Relaxed structures from a DFT study of a free-standing (110) film of 8 cation layers cut from polar orthorhombic (Pca21) ZrO2; polar axis c, with 1 × (O replaced by NH) on each face per 37 Å² cell

They can include metastable forms, forms that only their symmetry keeps from distorting, and reference structures, such as a clean host or a free molecule. Many lattices were held, and may come from another functional. Learned potentials proposed many of the starting structures, and made any amorphous part.

A film (2 H, 2 N, 30 O and 16 Zr atoms), relaxed in r2SCAN+rVV10:
50
Lattice="5.0847 0 0 0 7.3097 0 0 0 28.8" pbc="T T F"
H 4.348 5.293 6.998
N 0.046 5.278 7.645
O 2.892 0.895 7.845
O 2.503 5.369 8.086
Zr 1.251 3.629 8.254
Zr 1.337 7.058 8.288
O 0.392 1.752 8.368
O 3.064 3.264 9.193
Zr 3.778 1.419 9.622
Zr 3.813 5.247 9.634
O 0.004 6.937 9.929
O 0.527 4.092 10.022
O 2.525 7.03 10.064
O 5.075 1.783 11.427
O 3.086 4.653 11.491
O 2.526 1.887 11.585
Zr 1.236 0.071 11.742
Zr 1.273 3.552 11.899
O 0.544 5.538 12.326
O 3.094 7.053 12.8
Zr 3.798 1.706 13.279
Zr 3.795 5.244 13.406
O 5.076 3.388 13.582
O 0.546 0.63 13.663
O 2.533 3.517 13.696
O 3.088 1.15 15.133
O 5.075 5.573 15.101
O 2.533 5.701 15.213
Zr 1.252 3.845 15.391
Zr 1.256 0.075 15.516
O 0.551 2.037 15.995
O 3.088 3.551 16.469
Zr 3.814 5.539 16.896
Zr 3.779 1.709 17.055
O 5.068 7.203 17.21
O 0.544 4.437 17.306
O 2.533 7.308 17.37
O 5.067 2.061 18.732
O 3.071 4.997 18.773
O 2.547 2.153 18.868
Zr 1.237 0.362 19.175
Zr 1.272 3.844 19.16
O 0.523 5.826 19.603
O 2.939 0.028 20.425
Zr 3.88 2.034 20.509
Zr 3.795 5.46 20.542
O 5.047 3.721 20.709
O 0.354 0.889 20.951
N 2.591 3.813 21.156
H 1.808 3.8 21.802
